Relaxed structures from a DFT study of O on C's site at the extrinsic stacking fault on (111) in SiC (F-43m)

They can include metastable forms and reference structures, such as a clean host or a free molecule. Learned potentials proposed many of the starting structures, and made any amorphous part.

A guest at one site (C119OSi120, net moment 1 μB), relaxed in r2SCAN:
240
Lattice="9.2414 -5.3355 0 0 10.671 0 0 0 25.1666" pbc="T T T"
C 4.622 -2.667 1.878
C 7.703 -2.667 1.878
C 0.001 0.001 1.878
C 3.082 0.001 1.878
C 6.162 0.001 1.878
C 1.541 2.668 1.878
C 4.622 2.668 1.878
C 7.702 2.668 1.878
C 0.001 5.336 1.878
C 3.082 5.336 1.878
C 6.162 5.336 1.878
C 1.542 8.004 1.878
Si 6.162 -3.557 2.503
Si 1.542 -0.888 2.505
Si 4.622 -0.889 2.502
Si 7.703 -0.888 2.504
Si 0.002 1.779 2.505
Si 3.081 1.779 2.503
Si 6.163 1.779 2.504
Si 1.541 4.447 2.502
Si 4.622 4.447 2.504
Si 7.702 4.447 2.502
Si 0.001 7.114 2.503
Si 3.082 7.115 2.504
C 6.163 -3.556 4.391
C 1.542 -0.888 4.391
C 4.622 -0.888 4.39
C 7.703 -0.888 4.391
C 0.002 1.78 4.391
C 3.082 1.78 4.391
C 6.163 1.78 4.391
C 1.542 4.447 4.39
C 4.623 4.447 4.391
C 7.703 4.447 4.39
C 0.002 7.115 4.391
C 3.082 7.115 4.391
Si 7.703 -4.445 5.014
Si 3.082 -1.778 5.014
Si 6.162 -1.778 5.014
Si 1.542 0.89 5.014
Si 4.622 0.89 5.014
Si 7.703 0.89 5.013
Si 0.002 3.558 5.014
Si 3.082 3.558 5.014
Si 6.163 3.558 5.014
Si 1.542 6.225 5.014
Si 4.623 6.226 5.013
Si 0.002 8.893 5.014
C 7.703 -4.445 6.904
C 3.082 -1.778 6.904
C 6.162 -1.777 6.903
C 1.542 0.89 6.904
C 4.623 0.891 6.904
C 7.703 0.89 6.903
C 0.001 3.558 6.904
C 3.083 3.558 6.904
C 6.164 3.559 6.904
C 1.542 6.225 6.903
C 4.623 6.226 6.903
C 0.002 8.893 6.904
Si 4.622 -2.668 7.525
Si 7.702 -2.666 7.525
Si 0.002 0.001 7.526
Si 3.082 0.001 7.525
Si 6.164 0.002 7.526
Si 1.542 2.669 7.525
Si 4.625 2.67 7.525
Si 7.703 2.668 7.525
Si 0.001 5.336 7.525
Si 3.084 5.337 7.526
Si 6.162 5.337 7.525
Si 1.543 8.003 7.525
C 4.622 -2.668 9.416
C 7.7 -2.665 9.414
C 0 0 9.416
C 3.083 0 9.416
C 6.164 0.002 9.416
C 1.542 2.67 9.416
C 4.625 2.67 9.414
C 7.703 2.667 9.416
C 0 5.337 9.416
C 3.083 5.337 9.416
C 6.161 5.337 9.416
C 1.542 8.001 9.414
Si 6.162 -3.556 10.045
Si 9.239 -3.554 10.037
Si 4.626 -0.891 10.041
Si 7.702 -0.888 10.044
Si 3.086 1.782 10.038
Si 6.163 1.779 10.044
Si 4.622 4.447 10.044
Si 7.699 4.445 10.042
Si 1.542 4.451 10.041
Si 0.001 7.114 10.045
Si 3.082 7.114 10.044
Si 1.541 9.778 10.037
C 6.16 -3.557 11.946
C 9.231 -3.55 11.931
C 4.627 -0.892 11.933
C 7.701 -0.888 11.945
C 3.092 1.785 11.931
C 6.163 1.779 11.945
C 4.622 4.448 11.945
C 7.696 4.443 11.934
C 1.541 4.453 11.933
C 0 7.113 11.946
C 3.082 7.113 11.945
C 1.541 9.77 11.931
Si 0.005 0.003 12.54
Si 3.076 0.003 12.54
Si 1.541 2.662 12.54
Si 4.62 -2.666 12.564
Si 7.699 -2.666 12.56
Si 6.16 0 12.563
Si 4.624 2.67 12.56
Si 7.703 2.669 12.564
Si 0.001 5.334 12.564
Si 3.08 5.334 12.563
Si 6.163 5.336 12.564
Si 1.541 8 12.56
C 3.123 -0.025 14.443
C 1.54 2.717 14.443
C 9.198 5.31 14.443
C 7.703 -2.669 14.459
C 6.161 0 14.46
C 9.24 0 14.461
C 4.618 2.666 14.458
C 7.701 2.667 14.461
C 3.08 5.335 14.46
C 6.16 5.335 14.461
C 1.54 8.005 14.459
C 4.62 8.002 14.461
Si 1.54 0.889 14.606
Si 6.159 -1.778 15.088
Si 9.238 -1.776 15.088
Si 4.624 0.889 15.087
Si 7.7 0.888 15.086
Si 3.082 3.56 15.087
Si 6.161 3.557 15.089
Si 9.239 3.553 15.087
Si 1.539 6.223 15.088
Si 4.619 6.224 15.086
Si 7.696 6.225 15.087
Si 3.081 8.888 15.088
C 7.732 -4.44 16.987
C 3.055 -1.754 16.988
C 6.159 -1.78 16.985
C 4.586 0.895 16.986
C 7.698 0.887 16.985
C 0.009 3.522 16.988
C 3.068 3.524 16.986
C 6.159 3.556 16.986
C 1.538 6.223 16.985
C 4.618 6.223 16.985
C 0.021 8.916 16.987
O 1.536 0.887 17.265
Si 4.619 -2.663 17.623
Si 7.692 -2.667 17.629
Si 6.152 -0.005 17.623
Si 4.623 2.669 17.628
Si 7.7 2.672 17.623
Si 0.003 5.332 17.623
Si 3.072 5.33 17.623
Si 6.164 5.333 17.623
Si 1.537 7.995 17.629
Si 3.123 -0.025 17.673
Si 1.54 2.716 17.673
Si 9.193 5.308 17.673
C 7.697 -2.669 19.506
C 3.076 -0.001 19.515
C 6.156 -0.001 19.501
C 9.239 -0.004 19.5
C 1.537 2.664 19.515
C 4.618 2.666 19.506
C 7.7 2.667 19.5
C 3.077 5.331 19.501
C 6.16 5.335 19.5
C 9.24 5.335 19.517
C 1.537 8 19.506
C 4.616 8.003 19.5
Si 4.624 -0.897 20.142
Si 7.699 -0.887 20.141
Si 6.163 1.777 20.141
Si 9.235 1.773 20.138
Si 4.621 4.449 20.141
Si 7.689 4.439 20.142
Si 1.536 4.453 20.142
Si 3.082 7.111 20.141
Si 6.153 7.111 20.138
Si 9.234 -3.554 20.154
Si 3.082 1.779 20.151
Si 1.54 9.774 20.154
C 9.239 -3.557 22.022
C 4.62 -0.89 22.02
C 7.7 -0.89 22.017
C 3.08 1.778 22.023
C 6.16 1.778 22.017
C 9.24 1.777 22.017
C 1.539 4.446 22.02
C 4.62 4.446 22.017
C 7.7 4.445 22.02
C 3.079 7.113 22.017
C 6.159 7.113 22.017
C 1.539 9.78 22.022
Si 1.538 0.888 22.649
Si 7.699 0.888 22.647
Si 6.156 3.554 22.65
Si 4.618 6.223 22.647
Si 7.699 -4.445 22.654
Si 6.164 -1.779 22.653
Si 9.237 -1.779 22.651
Si 4.624 0.891 22.654
Si 3.083 3.559 22.654
Si 1.541 6.228 22.653
Si 0 8.89 22.654
Si 3.078 8.888 22.651
C 7.701 -4.447 24.532
C 3.081 -1.779 24.532
C 6.161 -1.779 24.531
C 1.54 0.889 24.532
C 4.621 0.889 24.532
C 7.701 0.889 24.531
C 0 3.557 24.532
C 3.08 3.557 24.532
C 6.161 3.557 24.532
C 1.54 6.225 24.531
C 4.621 6.225 24.531
C 0 8.892 24.532
Si 4.622 -2.667 25.162
Si 7.701 -2.668 25.158
Si 3.083 0 25.162
Si 6.16 -0.001 25.159
Si 1.541 2.669 25.162
Si 4.62 2.667 25.158
Si 7.702 2.669 25.162
Si 0.002 5.336 25.162
Si 3.079 5.335 25.159
Si 6.162 5.336 25.162
Si 9.24 5.335 25.159
Si 1.54 8.003 25.158

A guest at one site (C119OSi120), relaxed in r2SCAN:
240
Lattice="9.2414 -5.3355 0 0 10.671 0 0 0 25.1666" pbc="T T T"
C 7.695 -2.67 1.879
C 3.075 -0.004 1.88
C 6.155 -0.002 1.88
C 9.237 -0.003 1.88
C 1.534 2.664 1.88
C 4.614 2.664 1.882
C 7.696 2.665 1.881
C 3.076 5.332 1.88
C 6.156 5.333 1.881
C 9.236 5.333 1.88
C 1.536 7.999 1.879
C 4.616 8 1.88
Si 9.236 -3.56 2.505
Si 4.616 -0.892 2.505
Si 7.696 -0.891 2.505
Si 3.075 1.775 2.506
Si 6.156 1.776 2.506
Si 9.237 1.776 2.505
Si 1.536 4.443 2.505
Si 4.616 4.443 2.506
Si 7.697 4.444 2.505
Si 3.076 7.111 2.505
Si 6.157 7.111 2.505
Si 1.535 9.778 2.505
C 9.239 -3.558 4.395
C 4.618 -0.891 4.395
C 7.699 -0.89 4.395
C 3.077 1.777 4.396
C 6.158 1.777 4.396
C 9.239 1.777 4.396
C 1.538 4.445 4.395
C 4.618 4.445 4.396
C 7.699 4.445 4.396
C 3.078 7.112 4.395
C 6.159 7.113 4.396
C 1.538 9.78 4.395
Si 6.159 -1.78 5.02
Si 9.239 -1.78 5.02
Si 1.538 0.888 5.02
Si 4.618 0.888 5.02
Si 7.699 0.889 5.021
Si 3.078 3.556 5.02
Si 6.159 3.556 5.021
Si 9.239 3.556 5.02
Si 1.538 6.224 5.02
Si 4.619 6.223 5.021
Si 7.699 6.223 5.02
Si 3.079 8.891 5.02
C 7.702 -4.446 6.912
C 3.081 -1.779 6.911
C 6.162 -1.778 6.911
C 1.54 0.889 6.911
C 4.621 0.889 6.911
C 7.702 0.89 6.912
C 0 3.557 6.911
C 3.08 3.557 6.911
C 6.161 3.557 6.912
C 1.541 6.225 6.911
C 4.622 6.225 6.912
C 0 8.893 6.912
Si 4.622 -2.667 7.535
Si 7.702 -2.667 7.535
Si 0.001 0 7.536
Si 3.081 0 7.535
Si 6.161 0 7.535
Si 1.54 2.668 7.535
Si 4.621 2.668 7.535
Si 7.702 2.669 7.537
Si 0.001 5.336 7.535
Si 3.081 5.336 7.535
Si 6.163 5.335 7.537
Si 1.541 8.004 7.535
C 4.624 -2.666 9.425
C 7.705 -2.666 9.426
C 0.004 0.002 9.427
C 3.083 0.001 9.426
C 6.163 0.002 9.425
C 1.542 2.669 9.426
C 4.624 2.669 9.425
C 7.705 2.672 9.428
C 0.004 5.337 9.425
C 3.083 5.337 9.425
C 6.166 5.337 9.428
C 1.543 8.005 9.426
Si 6.164 -3.555 10.055
Si 1.543 -0.887 10.056
Si 4.624 -0.887 10.054
Si 7.705 -0.887 10.053
Si 0.003 1.78 10.056
Si 3.084 1.78 10.052
Si 6.165 1.781 10.054
Si 1.544 4.448 10.054
Si 4.625 4.448 10.054
Si 7.708 4.45 10.061
Si 0.003 7.115 10.055
Si 3.084 7.115 10.053
C 6.165 -3.554 11.949
C 7.706 -0.885 11.947
C 3.085 1.781 11.948
C 6.167 1.783 11.948
C 4.628 4.45 11.948
C 0.005 7.116 11.949
C 3.087 7.116 11.947
C 1.546 -0.886 11.955
C 4.626 -0.886 11.953
C 0.006 1.782 11.955
C 1.546 4.449 11.953
C 7.714 4.453 11.964
Si 4.626 -2.666 12.574
Si 7.703 -2.662 12.57
Si 0.015 0.008 12.587
Si 3.087 0.004 12.567
Si 6.168 0.005 12.572
Si 1.547 2.672 12.567
Si 4.627 2.672 12.567
Si 7.708 2.67 12.578
Si 0.004 5.339 12.574
Si 3.089 5.339 12.572
Si 6.166 5.34 12.578
Si 1.547 8.002 12.57
C 4.625 -2.663 14.462
C 7.704 -2.661 14.453
C 0.03 0.017 14.511
C 3.091 0.007 14.472
C 6.17 0.005 14.458
C 1.551 2.673 14.472
C 4.627 2.671 14.45
C 7.71 2.673 14.461
C 0.006 5.337 14.462
C 3.089 5.341 14.458
C 6.171 5.341 14.461
C 1.548 8.003 14.453
Si 7.703 -4.432 15.1
Si 6.165 -1.774 15.096
Si 9.238 -1.775 15.087
Si 1.579 0.911 15.052
Si 4.642 0.899 15.089
Si 7.708 0.893 15.106
Si 3.1 3.57 15.089
Si 6.165 3.559 15.093
Si 1.547 6.226 15.096
Si 4.628 6.229 15.106
Si 0.013 8.887 15.1
Si 3.082 8.888 15.087
O 1.8 1.039 16.86
C 7.663 -4.407 16.964
C 6.161 -1.778 16.986
C 3.059 -1.75 16.977
C 4.633 0.895 16.981
C 7.7 0.878 16.991
C 0.014 3.524 16.977
C 6.139 3.544 16.969
C 3.092 3.565 16.981
C 1.54 6.224 16.986
C 4.61 6.229 16.991
C 0.015 8.84 16.964
Si 4.621 -2.667 17.619
Si 7.696 -2.67 17.622
Si 3.153 -0.01 17.615
Si 6.173 -0.006 17.62
Si 1.568 2.736 17.615
Si 4.629 2.672 17.621
Si 7.685 2.694 17.648
Si 0.001 5.336 17.619
Si 3.082 5.349 17.62
Si 6.175 5.308 17.648
Si 1.536 8 17.622
Si 8.727 5.039 17.844
C 7.696 -2.676 19.502
C 3.059 0.012 19.466
C 6.15 -0.009 19.5
C 9.237 -0.013 19.496
C 1.539 2.643 19.466
C 7.691 2.629 19.526
C 4.618 2.666 19.504
C 3.067 5.331 19.5
C 6.123 5.346 19.526
C 1.531 8.002 19.502
C 4.607 8.006 19.496
C 0.012 0.007 19.576
Si 9.238 -3.563 20.138
Si 4.612 -0.894 20.116
Si 7.693 -0.893 20.132
Si 3.079 1.777 20.129
Si 6.157 1.763 20.144
Si 9.228 1.764 20.139
Si 1.532 4.441 20.116
Si 7.675 4.431 20.094
Si 4.606 4.451 20.144
Si 3.073 7.109 20.132
Si 6.142 7.11 20.139
Si 1.534 9.782 20.138
C 9.233 -3.557 22.018
C 4.605 -0.891 22.006
C 7.692 -0.892 22.015
C 3.068 1.771 22.009
C 6.146 1.772 22.024
C 9.237 1.771 22.019
C 1.531 4.433 22.006
C 4.608 4.437 22.024
C 7.682 4.435 22.016
C 3.074 7.107 22.015
C 6.152 7.114 22.019
C 1.536 9.774 22.018
Si 6.152 -1.782 22.642
Si 9.229 -1.784 22.645
Si 1.528 0.882 22.637
Si 4.61 0.886 22.645
Si 7.692 0.887 22.642
Si 3.072 3.549 22.645
Si 6.15 3.551 22.65
Si 9.227 3.553 22.639
Si 1.533 6.219 22.642
Si 4.614 6.218 22.642
Si 7.69 6.214 22.639
Si 3.069 8.885 22.645
C 6.151 -1.78 24.529
C 9.234 -1.781 24.532
C 1.532 0.885 24.529
C 4.61 0.884 24.532
C 7.694 0.886 24.532
C 3.071 3.551 24.532
C 6.15 3.551 24.537
C 9.234 3.552 24.53
C 1.534 6.217 24.529
C 4.614 6.22 24.532
C 7.694 6.221 24.53
C 3.075 8.887 24.532
Si 7.693 -2.672 25.153
Si 3.072 -0.005 25.158
Si 6.153 -0.003 25.157
Si 9.235 -0.004 25.158
Si 1.532 2.663 25.158
Si 4.612 2.663 25.158
Si 7.694 2.666 25.158
Si 3.074 5.33 25.157
Si 6.156 5.33 25.158
Si 9.233 5.33 25.156
Si 1.532 7.999 25.153
Si 4.614 7.999 25.158

A guest at one site (C119OSi120), relaxed in r2SCAN:
240
Lattice="9.2414 -5.3355 0 0 10.671 0 0 0 25.1666" pbc="T T T"
C 7.696 -2.672 1.879
C 3.074 -0.006 1.882
C 6.154 -0.005 1.88
C 9.236 -0.005 1.879
C 1.534 2.663 1.88
C 4.612 2.662 1.883
C 7.694 2.662 1.883
C 3.075 5.33 1.879
C 6.155 5.331 1.882
C 9.235 5.33 1.881
C 1.535 7.996 1.881
C 4.616 7.998 1.882
Si 9.236 -3.561 2.507
Si 4.615 -0.894 2.507
Si 7.696 -0.893 2.506
Si 3.073 1.774 2.508
Si 6.154 1.774 2.508
Si 9.236 1.774 2.507
Si 1.535 4.442 2.506
Si 4.615 4.442 2.507
Si 7.695 4.442 2.508
Si 3.076 7.109 2.507
Si 6.156 7.11 2.507
Si 1.534 9.776 2.507
C 6.159 -3.557 4.395
C 9.239 -3.557 4.395
C 4.618 -0.889 4.395
C 7.699 -0.889 4.394
C 3.077 1.778 4.396
C 6.157 1.778 4.396
C 9.239 1.778 4.395
C 1.538 4.446 4.394
C 4.618 4.446 4.395
C 7.699 4.446 4.396
C 3.079 7.113 4.395
C 1.537 9.781 4.395
Si 7.699 -4.446 5.022
Si 3.079 -1.778 5.021
Si 6.159 -1.778 5.021
Si 9.239 -1.778 5.02
Si 1.538 0.889 5.021
Si 4.618 0.89 5.022
Si 7.699 0.891 5.021
Si 3.078 3.557 5.021
Si 6.159 3.558 5.022
Si 9.239 3.557 5.022
Si 1.539 6.225 5.021
Si 4.62 6.225 5.021
C 7.702 -4.442 6.91
C 3.082 -1.774 6.909
C 6.162 -1.773 6.909
C 1.541 0.894 6.91
C 4.621 0.894 6.91
C 7.701 0.895 6.909
C 0 3.562 6.909
C 3.082 3.562 6.909
C 6.162 3.562 6.91
C 1.542 6.229 6.909
C 4.624 6.229 6.909
C 0.001 8.897 6.91
Si 4.623 -2.662 7.535
Si 7.703 -2.662 7.536
Si 0.001 0.005 7.536
Si 3.082 0.005 7.535
Si 6.163 0.006 7.535
Si 1.541 2.673 7.534
Si 4.623 2.674 7.535
Si 7.702 2.675 7.537
Si 0 5.342 7.533
Si 3.084 5.342 7.534
Si 6.164 5.341 7.537
Si 1.542 8.008 7.535
C 4.627 -2.658 9.422
C 7.705 -2.659 9.424
C 0.005 0.009 9.424
C 3.085 0.009 9.422
C 6.166 0.01 9.423
C 1.544 2.679 9.422
C 4.627 2.678 9.422
C 7.705 2.68 9.426
C 0.002 5.347 9.419
C 3.089 5.347 9.42
C 6.168 5.344 9.427
C 1.544 8.013 9.422
Si 3.087 1.789 10.049
Si 1.546 4.464 10.044
Si 6.166 -3.548 10.057
Si 1.544 -0.88 10.053
Si 4.628 -0.88 10.051
Si 7.706 -0.88 10.055
Si 0.004 1.787 10.053
Si 6.166 1.789 10.056
Si 4.628 4.456 10.057
Si 7.71 4.458 10.062
Si 0.004 7.125 10.053
Si 3.086 7.126 10.052
C 1.549 -0.877 11.947
C 4.631 -0.877 11.943
C 0.008 1.793 11.947
C 3.088 1.794 11.94
C 6.169 1.792 11.95
C 1.549 4.477 11.93
C 0.004 7.129 11.945
C 3.088 7.132 11.943
C 6.168 -3.546 11.95
C 7.708 -0.878 11.95
C 4.633 4.46 11.952
C 7.717 4.464 11.963
Si 1.548 2.705 12.535
Si 4.628 -2.654 12.572
Si 7.706 -2.658 12.576
Si 0.02 0.018 12.586
Si 3.093 0.011 12.557
Si 6.168 0.014 12.577
Si 4.629 2.68 12.575
Si 7.709 2.681 12.579
Si 6.173 5.35 12.585
Si 0.006 5.354 12.568
Si 3.092 5.357 12.567
Si 1.545 8.014 12.571
C 3.093 0.012 14.446
C 1.552 2.732 14.405
C 7.708 -2.662 14.464
C 4.628 -2.65 14.457
C 0.049 0.03 14.507
C 6.164 0.012 14.464
C 4.628 2.678 14.463
C 7.71 2.683 14.462
C 6.184 5.35 14.474
C 0.005 5.356 14.456
C 3.098 5.364 14.452
C 1.544 8.013 14.456
Si 1.603 0.978 14.977
Si 7.731 -4.439 15.126
Si 3.079 -1.772 15.085
Si 6.167 -1.769 15.098
Si 4.624 0.898 15.112
Si 7.701 0.9 15.099
Si 0 3.579 15.068
Si 3.103 3.596 15.079
Si 6.171 3.566 15.101
Si 1.55 6.236 15.094
Si 4.64 6.245 15.098
Si 0.01 8.893 15.115
O 1.951 1.334 16.63
C 7.769 -4.477 17.015
C 6.171 -1.793 16.988
C 4.569 0.865 17.007
C 7.676 0.857 16.989
C 0.013 3.545 16.962
C 6.161 3.546 16.991
C 9.204 3.459 16.991
C 3.124 3.629 16.976
C 1.545 6.213 16.986
C 4.649 6.244 16.989
C 3.059 8.883 16.969
Si 4.623 -2.656 17.61
Si 7.719 -2.694 17.615
Si 2.937 -0.031 17.634
Si 6.13 -0.018 17.618
Si 9.235 -0.003 17.607
Si 7.677 2.63 17.622
Si 4.619 2.66 17.614
Si 1.593 2.787 17.56
Si 6.194 5.327 17.624
Si 3.11 5.373 17.616
Si 1.527 7.985 17.611
Si 0.053 10.516 17.74
C 1.537 2.626 19.435
C 7.698 -2.68 19.499
C 3.052 -0.002 19.513
C 6.145 -0.015 19.504
C 9.231 -0.015 19.492
C 7.681 2.645 19.511
C 4.61 2.66 19.502
C 3.074 5.331 19.5
C 6.148 5.324 19.509
C 1.529 7.997 19.502
C 4.608 7.999 19.498
C 9.185 5.289 19.6
Si 9.226 -3.589 20.124
Si 4.602 -0.895 20.125
Si 7.689 -0.903 20.126
Si 3.075 1.765 20.125
Si 6.145 1.761 20.135
Si 9.229 1.766 20.129
Si 1.532 4.43 20.105
Si 4.61 4.437 20.13
Si 3.069 7.109 20.132
Si 6.151 7.104 20.126
Si 7.665 4.418 20.166
Si 1.517 9.772 20.153
C 9.234 -3.568 22.013
C 4.605 -0.903 22.017
C 7.69 -0.901 22.014
C 3.064 1.768 22.012
C 6.144 1.763 22.022
C 9.23 1.764 22.017
C 1.529 4.425 21.998
C 4.607 4.433 22.019
C 7.673 4.42 22.048
C 3.071 7.102 22.018
C 6.151 7.103 22.014
C 1.53 9.762 22.037
Si 6.149 -1.79 22.642
Si 9.23 -1.793 22.639
Si 1.528 0.875 22.645
Si 4.605 0.875 22.643
Si 7.688 0.877 22.644
Si 3.068 3.544 22.641
Si 1.53 6.21 22.636
Si 4.611 6.213 22.643
Si 7.69 6.209 22.644
Si 6.14 3.539 22.661
Si 9.226 3.541 22.654
Si 3.069 8.878 22.652
C 6.152 -1.787 24.531
C 9.233 -1.787 24.528
C 1.531 0.88 24.534
C 4.608 0.879 24.532
C 7.691 0.88 24.532
C 3.069 3.547 24.53
C 6.145 3.544 24.544
C 9.231 3.545 24.54
C 1.532 6.212 24.526
C 4.613 6.216 24.532
C 7.693 6.216 24.533
C 3.073 8.881 24.538
Si 7.693 -2.676 25.157
Si 3.07 -0.01 25.161
Si 6.151 -0.008 25.158
Si 9.232 -0.009 25.157
Si 1.53 2.659 25.158
Si 4.607 2.657 25.163
Si 7.69 2.658 25.163
Si 3.072 5.326 25.157
Si 6.152 5.326 25.16
Si 9.232 5.326 25.16
Si 1.532 7.992 25.159
Si 4.614 7.994 25.16

A guest at one site (C119OSi120), relaxed in r2SCAN:
240
Lattice="9.2414 -5.3355 0 0 10.671 0 0 0 25.1666" pbc="T T T"
C 9.235 -5.331 1.88
C 4.614 -2.664 1.876
C 7.692 -2.663 1.879
C 3.074 0.004 1.877
C 6.154 0.004 1.876
C 9.235 0.005 1.881
C 1.533 2.671 1.88
C 4.613 2.669 1.879
C 7.696 2.672 1.879
C 3.074 5.338 1.879
C 6.153 5.338 1.881
C 1.535 8.009 1.879
Si 6.155 -3.554 2.507
Si 9.235 -3.553 2.506
Si 1.536 -0.885 2.507
Si 4.616 -0.887 2.505
Si 7.696 -0.885 2.507
Si 3.075 1.78 2.507
Si 6.156 1.781 2.506
Si 9.238 1.783 2.507
Si 1.535 4.449 2.507
Si 4.615 4.447 2.507
Si 7.696 4.449 2.507
Si 3.076 7.117 2.506
C 6.164 -3.56 4.394
C 1.544 -0.891 4.394
C 4.625 -0.892 4.392
C 7.705 -0.891 4.394
C 0.003 1.777 4.394
C 3.084 1.776 4.394
C 6.165 1.776 4.393
C 1.544 4.444 4.394
C 4.624 4.442 4.394
C 7.705 4.444 4.394
C 0.005 7.113 4.394
C 3.085 7.111 4.393
Si 7.706 -4.449 5.022
Si 3.086 -1.782 5.02
Si 6.166 -1.782 5.021
Si 1.545 0.886 5.022
Si 4.626 0.886 5.02
Si 7.708 0.887 5.021
Si 0.005 3.554 5.022
Si 3.085 3.553 5.022
Si 6.167 3.553 5.022
Si 1.546 6.221 5.022
Si 4.626 6.22 5.021
Si 0.006 8.89 5.022
C 7.715 -4.455 6.909
C 3.095 -1.787 6.907
C 6.175 -1.787 6.908
C 1.553 0.881 6.909
C 4.635 0.881 6.907
C 7.718 0.883 6.908
C 0.014 3.549 6.909
C 3.094 3.548 6.91
C 6.175 3.548 6.909
C 1.555 6.216 6.909
C 4.635 6.213 6.908
C 0.014 8.885 6.91
Si 7.717 -2.677 7.537
Si 0.015 -0.008 7.537
Si 3.096 -0.009 7.534
Si 6.18 -0.007 7.532
Si 1.555 2.659 7.537
Si 4.637 2.659 7.536
Si 7.718 2.66 7.538
Si 0.018 5.326 7.538
Si 3.095 5.325 7.538
Si 6.178 5.325 7.538
Si 1.556 7.994 7.536
Si 4.636 7.99 7.532
C 7.727 -2.683 9.424
C 0.024 -0.012 9.424
C 3.106 -0.015 9.42
C 6.191 -0.011 9.415
C 1.562 2.653 9.424
C 4.645 2.655 9.422
C 7.726 2.657 9.426
C 0.027 5.32 9.426
C 3.102 5.319 9.426
C 6.187 5.319 9.426
C 1.563 7.989 9.422
C 4.645 7.982 9.415
Si 4.657 -0.91 10.035
Si 6.189 -3.574 10.053
Si 7.729 -0.905 10.053
Si 0.027 1.763 10.063
Si 3.105 1.766 10.053
Si 6.186 1.766 10.055
Si 1.566 4.426 10.065
Si 4.646 4.433 10.057
Si 7.731 4.434 10.065
Si 0.024 7.098 10.057
Si 3.104 7.098 10.055
Si 1.563 9.767 10.053
C 6.199 -3.58 11.944
C 1.575 -0.909 11.943
C 4.677 -0.922 11.91
C 7.74 -0.911 11.944
C 3.114 1.758 11.943
C 6.193 1.764 11.95
C 4.653 4.432 11.949
C 0.029 7.093 11.949
C 3.109 7.093 11.95
C 0.034 1.758 11.961
C 1.573 4.414 11.964
C 7.745 4.434 11.964
Si 3.142 -0.035 12.521
Si 7.735 -2.688 12.579
Si 0.053 -0.01 12.604
Si 6.202 -0.022 12.558
Si 1.575 2.627 12.605
Si 4.649 2.654 12.57
Si 7.735 2.653 12.58
Si 0.034 5.313 12.576
Si 3.11 5.313 12.58
Si 6.197 5.317 12.576
Si 1.566 7.986 12.57
Si 4.66 7.978 12.558
C 3.203 -0.071 14.357
C 6.218 -0.02 14.443
C 4.667 7.964 14.443
C 7.734 -2.687 14.471
C 0.076 -0.003 14.514
C 1.581 2.603 14.514
C 4.645 2.657 14.458
C 7.736 2.659 14.471
C 0.037 5.311 14.462
C 3.105 5.31 14.471
C 6.201 5.316 14.462
C 1.562 7.987 14.458
Si 4.683 0.868 15.048
Si 3.13 8.849 15.048
Si 7.738 -4.461 15.11
Si 6.188 -1.794 15.086
Si 1.744 0.771 15.137
Si 7.739 0.879 15.09
Si 0.031 3.533 15.11
Si 3.091 3.527 15.11
Si 6.183 3.544 15.094
Si 1.563 6.212 15.094
Si 4.648 6.197 15.09
Si 0.031 8.898 15.11
C 4.659 0.899 16.94
C 3.091 8.854 16.94
C 6.141 -1.767 16.979
C 9.181 -1.708 16.999
C 7.699 0.929 16.984
C 3.02 3.511 17.011
C 6.138 3.564 16.989
C 1.522 6.241 16.989
C 4.585 6.207 16.984
C 7.609 6.241 16.999
C 0.009 8.968 17.011
Si 3.076 0.002 17.386
O 0.977 1.214 17.404
Si 7.66 -2.644 17.62
Si 6.161 0.016 17.6
Si 9.213 0.051 17.62
Si 4.601 2.656 17.61
Si 7.686 2.701 17.621
Si 3.044 5.332 17.621
Si 6.103 5.334 17.62
Si 1.54 8.026 17.61
Si 4.607 7.995 17.6
Si 1.413 2.79 17.719
Si 9.072 5.385 17.719
C 3.01 0.041 19.377
C 7.669 -2.649 19.506
C 6.132 0.018 19.486
C 9.212 0.03 19.509
C 4.594 2.677 19.495
C 7.672 2.687 19.508
C 6.12 5.346 19.509
C 3.049 5.351 19.508
C 1.519 8.022 19.495
C 4.591 8.019 19.486
C 1.497 2.727 19.562
C 9.169 5.343 19.562
Si 1.507 -0.865 20.101
Si 4.567 -0.858 20.07
Si 7.67 -0.867 20.129
Si 3.043 1.795 20.101
Si 6.132 1.79 20.126
Si 9.217 1.804 20.132
Si 4.586 4.455 20.132
Si 3.056 7.133 20.126
Si 6.126 7.13 20.129
Si 9.199 -3.532 20.16
Si 1.508 4.491 20.166
Si 7.646 4.452 20.166
C 9.21 -3.539 22.036
C 1.519 -0.87 21.999
C 4.583 -0.868 21.979
C 7.675 -0.872 22.015
C 3.053 1.787 21.999
C 6.136 1.791 22.014
C 9.22 1.799 22.019
C 1.512 4.473 22.04
C 4.592 4.455 22.019
C 7.664 4.457 22.04
C 3.057 7.129 22.014
C 6.133 7.128 22.015
Si 3.056 -1.761 22.631
Si 6.128 -1.76 22.627
Si 1.517 0.902 22.64
Si 4.593 0.901 22.631
Si 7.679 0.906 22.643
Si 3.054 3.566 22.643
Si 9.22 3.575 22.643
Si 4.595 6.236 22.643
Si 9.214 -1.76 22.655
Si 6.13 3.565 22.654
Si 1.518 6.247 22.654
Si 7.671 6.239 22.655
C 3.065 -1.767 24.523
C 6.139 -1.766 24.52
C 9.222 -1.766 24.538
C 1.524 0.898 24.529
C 4.603 0.897 24.523
C 7.686 0.9 24.53
C 3.063 3.562 24.53
C 6.141 3.563 24.538
C 9.228 3.569 24.53
C 1.525 6.239 24.538
C 4.604 6.232 24.53
C 7.681 6.235 24.538
Si 9.227 -5.325 25.159
Si 4.604 -2.659 25.154
Si 7.682 -2.657 25.158
Si 3.066 0.008 25.155
Si 6.145 0.009 25.154
Si 9.227 0.011 25.162
Si 1.524 2.675 25.159
Si 4.604 2.672 25.159
Si 7.688 2.677 25.159
Si 3.065 5.342 25.159
Si 6.144 5.342 25.162
Si 1.528 8.016 25.159
